Relaxed structures: F-43m InSb(100) on P213 RuSi(100)

2 cells of InSb(100) on 2 of RuSi(100), with [001] along [011]; the film is strained by +1.8% and +1.8% in the plane and −2.1% along its normal. The learned potential PET-MAD placed the film on the substrate, for up to three pairs of terminations. DFT then relaxed up to 6 Å on each side of the interface, with the rest of the substrate held and the rest of the film rigid, and the same atoms of each slab alone.

The interface (14 In, 40 Ru, 14 Sb and 40 Si atoms), relaxed in r2SCAN+rVV10:
108
Lattice="4.7012 4.7012 0 -4.7012 4.7012 0 0 0 56" pbc="T T F"
Ru 0.489 2.013 6.654
Si -1.817 2.802 6.686
Ru 0.489 6.714 6.654
Si -1.817 7.503 6.686
Si -4.279 4.338 7.382
Si 0.423 4.338 7.382
Ru -1.85 5.182 7.536
Ru 2.851 5.182 7.536
Si -0.424 1.938 8.876
Ru -2.861 2.915 8.869
Ru 1.84 2.915 8.869
Si -0.424 6.639 8.876
Si -2.748 5.135 9.749
Si 1.954 5.135 9.749
Ru -0.55 4.15 9.888
Ru -0.55 8.851 9.888
Ru 0.548 1.786 11.108
Ru 0.548 6.488 11.108
Si -1.935 2.766 11.26
Si 2.766 2.766 11.26
Si -4.288 4.288 12.08
Si 0.413 4.288 12.08
Ru -1.786 5.266 12.232
Ru 2.915 5.266 12.232
Ru -2.915 2.915 13.453
Ru 1.786 2.915 13.453
Si -0.413 1.938 13.605
Si -0.413 6.639 13.605
Si -2.763 5.114 14.431
Si 1.938 5.114 14.431
Ru -0.565 4.136 14.583
Ru 4.136 4.136 14.583
Ru 0.565 1.786 15.804
Ru 0.565 6.487 15.804
Si -1.938 2.763 15.956
Si 2.763 2.763 15.956
Si -4.288 4.288 16.782
Si 0.413 4.288 16.782
Ru -1.786 5.266 16.933
Ru 2.915 5.266 16.933
Ru -2.915 2.915 18.154
Ru 1.786 2.915 18.154
Si -0.413 1.938 18.306
Si -0.413 6.639 18.306
Si -2.763 5.114 19.132
Si 1.938 5.114 19.132
Ru -0.565 4.136 19.284
Ru 4.136 4.136 19.284
Ru 0.565 1.786 20.505
Ru 0.565 6.487 20.505
Si -1.938 2.763 20.657
Si 2.763 2.763 20.657
Si -4.288 4.288 21.483
Si 0.413 4.288 21.483
Ru -1.786 5.266 21.635
Ru 2.915 5.266 21.635
Ru -2.915 2.915 22.856
Ru 1.786 2.915 22.856
Si -0.413 1.938 23.008
Si -0.413 6.639 23.008
Si -2.761 5.108 23.832
Si 1.94 5.117 23.834
Ru -0.567 4.129 23.984
Ru -0.557 8.84 23.979
Ru 0.569 1.78 25.188
Ru 0.549 6.494 25.2
Si -1.92 7.439 25.317
Si -1.964 2.789 25.376
Si -4.281 4.29 26.199
Si 0.415 4.273 26.167
Ru -1.791 5.236 26.322
Ru 2.911 5.281 26.283
Ru 1.774 2.828 27.51
Ru 1.722 7.552 27.596
Si -0.394 1.895 27.705
Si -0.496 6.664 27.716
Si 1.724 5.166 28.328
Si -2.901 5.137 28.506
Ru -0.476 4.213 28.806
Ru 3.998 4.306 28.826
Sb 1.766 3.019 30.146
Sb -1.5 2.159 30.258
In 0.342 6.996 30.335
In 4.3 4.704 31.726
In -0.544 4.788 31.662
Sb 1.874 4.539 33.295
Sb -2.79 4.567 33.332
In 1.92 2.203 34.916
In 1.92 6.904 34.916
Sb -0.431 2.203 36.514
Sb -0.431 6.904 36.514
In -0.431 4.554 38.112
In 4.271 4.554 38.112
Sb -2.781 4.554 39.71
Sb 1.92 4.554 39.71
In 1.92 2.203 41.308
In 1.92 6.904 41.308
Sb -0.431 2.203 42.907
Sb -0.431 6.904 42.907
In -0.431 4.554 44.505
In 4.271 4.554 44.505
Sb -2.768 4.555 46.089
Sb 1.908 4.558 46.089
In 1.915 2.208 47.711
In 1.923 6.908 47.712
In -0.43 4.562 49.315
Sb -0.43 1.869 49.389
Sb -0.431 7.255 49.377

The slab of P213 RuSi(100) alone (40 Ru and 40 Si atoms), relaxed in r2SCAN+rVV10:
80
Lattice="4.7012 4.7012 0 -4.7012 4.7012 0 0 0 35.84" pbc="T T F"
Ru 0.489 2.013 7.032
Ru 0.489 6.714 7.032
Si -1.817 2.802 7.063
Si -1.817 7.503 7.063
Si -4.279 4.338 7.759
Si 0.423 4.338 7.759
Ru -1.85 5.182 7.914
Ru 2.851 5.182 7.914
Ru -2.861 2.915 9.247
Ru 1.84 2.915 9.247
Si -0.424 1.938 9.253
Si -0.424 6.639 9.253
Si -2.748 5.135 10.127
Si 1.954 5.135 10.127
Ru -0.55 4.15 10.266
Ru -0.55 8.851 10.266
Ru 0.548 1.786 11.485
Ru 0.548 6.488 11.485
Si -1.935 2.766 11.638
Si 2.766 2.766 11.638
Si -4.288 4.288 12.458
Si 0.413 4.288 12.458
Ru -1.786 5.266 12.61
Ru 2.915 5.266 12.61
Ru -2.915 2.915 13.831
Ru 1.786 2.915 13.831
Si -0.413 1.938 13.983
Si -0.413 6.639 13.983
Si -2.763 5.114 14.808
Si 1.938 5.114 14.808
Ru -0.565 4.136 14.96
Ru 4.136 4.136 14.96
Ru 0.565 1.786 16.181
Ru 0.565 6.487 16.181
Si -1.938 2.763 16.333
Si 2.763 2.763 16.333
Si -4.288 4.288 17.159
Si 0.413 4.288 17.159
Ru -1.786 5.266 17.311
Ru 2.915 5.266 17.311
Ru -2.915 2.915 18.532
Ru 1.786 2.915 18.532
Si -0.413 1.938 18.684
Si -0.413 6.639 18.684
Si -2.763 5.114 19.509
Si 1.938 5.114 19.509
Ru -0.565 4.136 19.662
Ru 4.136 4.136 19.662
Ru 0.565 1.786 20.883
Ru 0.565 6.487 20.883
Si -1.938 2.763 21.035
Si 2.763 2.763 21.035
Si -4.288 4.288 21.86
Si 0.413 4.288 21.86
Ru -1.786 5.266 22.012
Ru 2.915 5.266 22.012
Ru -2.915 2.915 23.233
Ru 1.786 2.915 23.233
Si -0.413 1.938 23.385
Si -0.413 6.639 23.385
Si -2.771 5.113 24.218
Si 1.93 5.112 24.218
Ru -0.554 4.136 24.355
Ru -0.554 8.837 24.355
Ru 0.551 1.793 25.569
Ru 0.551 6.494 25.569
Si -1.958 2.795 25.727
Si 2.743 2.795 25.727
Si -4.275 4.309 26.611
Si 0.426 4.309 26.611
Ru -1.821 5.279 26.614
Ru 2.88 5.279 26.614
Ru 1.811 2.828 27.922
Ru 1.811 7.53 27.922
Si -0.456 1.984 28.147
Si -0.456 6.686 28.147
Si -2.823 5.108 28.802
Si 1.878 5.108 28.802
Ru -0.456 4.349 28.854
Ru 4.245 4.349 28.854

The strained slab of F-43m InSb(100) alone (14 In and 14 Sb atoms), relaxed in r2SCAN+rVV10:
28
Lattice="4.7012 4.7012 0 -4.7012 4.7012 0 0 0 33.6" pbc="T T F"
In 1.981 6.93 6.997
Sb -0.031 2.233 7.089
Sb -0.71 6.934 7.089
In -0.377 4.584 8.792
In 4.325 4.583 8.791
Sb -2.728 4.581 10.414
Sb 1.974 4.59 10.413
In 1.97 2.235 11.997
In 1.97 6.936 11.997
Sb -0.381 2.235 13.595
Sb -0.381 6.937 13.595
In -0.381 4.586 15.193
In 4.32 4.586 15.193
Sb -2.731 4.586 16.791
Sb 1.97 4.586 16.791
In 1.97 2.235 18.39
In 1.97 6.936 18.39
Sb -0.381 2.235 19.988
Sb -0.381 6.937 19.988
In -0.381 4.586 21.586
In 4.32 4.586 21.586
Sb -2.719 4.587 23.17
Sb 1.958 4.59 23.169
In 1.965 2.24 24.792
In 1.973 6.94 24.793
In -0.381 4.594 26.396
Sb -0.381 1.901 26.47
Sb -0.381 7.287 26.458

The interface (14 In, 40 Ru, 14 Sb and 40 Si atoms), relaxed in r2SCAN+rVV10:
108
Lattice="4.7012 4.7012 0 -4.7012 4.7012 0 0 0 57.6" pbc="T T F"
Ru 0.489 2.013 6.568
Si -1.817 2.802 6.599
Ru 0.489 6.714 6.568
Si -1.817 7.503 6.599
Si -4.279 4.338 7.295
Si 0.423 4.338 7.295
Ru -1.85 5.182 7.45
Ru 2.851 5.182 7.45
Si -0.424 1.938 8.789
Ru -2.861 2.915 8.783
Ru 1.84 2.915 8.783
Si -0.424 6.639 8.789
Si -2.748 5.135 9.663
Si 1.954 5.135 9.663
Ru -0.55 4.15 9.802
Ru -0.55 8.851 9.802
Ru 0.548 1.786 11.021
Ru 0.548 6.488 11.021
Si -1.935 2.766 11.174
Si 2.766 2.766 11.174
Si -4.288 4.288 11.994
Si 0.413 4.288 11.994
Ru -1.786 5.266 12.146
Ru 2.915 5.266 12.146
Ru -2.915 2.915 13.367
Ru 1.786 2.915 13.367
Si -0.413 1.938 13.519
Si -0.413 6.639 13.519
Si -2.763 5.114 14.344
Si 1.938 5.114 14.344
Ru -0.565 4.136 14.496
Ru 4.136 4.136 14.496
Ru 0.565 1.786 15.717
Ru 0.565 6.487 15.717
Si -1.938 2.763 15.869
Si 2.763 2.763 15.869
Si -4.288 4.288 16.695
Si 0.413 4.288 16.695
Ru -1.786 5.266 16.847
Ru 2.915 5.266 16.847
Ru -2.915 2.915 18.068
Ru 1.786 2.915 18.068
Si -0.413 1.938 18.22
Si -0.413 6.639 18.22
Si -2.763 5.114 19.045
Si 1.938 5.114 19.045
Ru -0.565 4.136 19.197
Ru 4.136 4.136 19.197
Ru 0.565 1.786 20.419
Ru 0.565 6.487 20.419
Si -1.938 2.763 20.571
Si 2.763 2.763 20.571
Si -4.288 4.288 21.396
Si 0.413 4.288 21.396
Ru -1.786 5.266 21.548
Ru 2.915 5.266 21.548
Ru -2.915 2.915 22.769
Ru 1.786 2.915 22.769
Si -0.413 1.938 22.921
Si -0.413 6.639 22.921
Si -2.766 5.119 23.747
Si 1.941 5.107 23.749
Ru -0.563 4.143 23.889
Ru -0.564 8.831 23.893
Ru 0.548 1.792 25.109
Ru 0.567 6.475 25.105
Si -1.918 2.736 25.228
Si 2.736 2.794 25.288
Si 0.395 4.282 26.112
Si 0.416 8.975 26.08
Ru -1.798 5.288 26.203
Ru 2.921 5.251 26.227
Ru 1.782 7.529 27.419
Ru 1.727 2.877 27.495
Si -0.49 1.964 27.723
Si -0.405 6.596 27.652
Si -3.014 5.217 28.234
Si 1.79 5.155 28.369
Ru 4.21 4.24 28.65
Ru -0.76 4.299 28.726
Sb -2.964 3.104 30.029
In -1.659 7.029 30.104
In 0.391 2.688 30.522
Sb 3.976 5.001 31.337
Sb -0.568 5.104 31.688
In -3.08 4.631 33.027
In 1.828 4.678 33.143
Sb 1.747 2.329 34.697
Sb 1.747 7.031 34.697
In -0.604 2.329 36.295
In -0.603 7.031 36.295
Sb -0.604 4.68 37.893
Sb 4.098 4.68 37.893
In -2.954 4.68 39.491
In 1.747 4.68 39.491
Sb 1.747 2.329 41.09
Sb 1.747 7.031 41.09
In -0.604 2.329 42.688
In -0.603 7.031 42.688
Sb -0.604 4.68 44.286
Sb 4.098 4.68 44.286
In -2.978 4.677 45.882
In 1.77 4.679 45.865
Sb 1.781 2.339 47.496
Sb 1.783 7.018 47.499
In -0.56 2.914 48.977
In -0.561 6.43 48.968
Sb -0.791 4.675 51.06

The strained slab of F-43m InSb(100) alone (14 In and 14 Sb atoms), relaxed in r2SCAN+rVV10:
28
Lattice="4.7012 4.7012 0 -4.7012 4.7012 0 0 0 34.56" pbc="T T F"
In -2.033 2.398 6.533
In 0.965 2.4 6.535
Sb -0.541 7.102 6.837
Sb -0.538 4.658 8.373
Sb 4.164 4.844 8.376
In -2.887 4.751 10.028
In 1.812 4.751 10.029
Sb 1.815 2.4 11.619
Sb 1.815 7.102 11.619
In -0.536 2.4 13.217
In -0.536 7.102 13.217
Sb -0.536 4.751 14.815
Sb 4.165 4.751 14.815
In -2.887 4.751 16.413
In 1.815 4.751 16.413
Sb 1.815 2.4 18.012
Sb 1.815 7.102 18.012
In -0.536 2.4 19.61
In -0.536 7.102 19.61
Sb -0.536 4.751 21.208
Sb 4.165 4.751 21.208
In -2.91 4.747 22.804
In 1.837 4.75 22.787
Sb 1.849 2.409 24.418
Sb 1.851 7.089 24.421
In -0.492 2.985 25.899
In -0.494 6.5 25.89
Sb -0.724 4.746 27.982
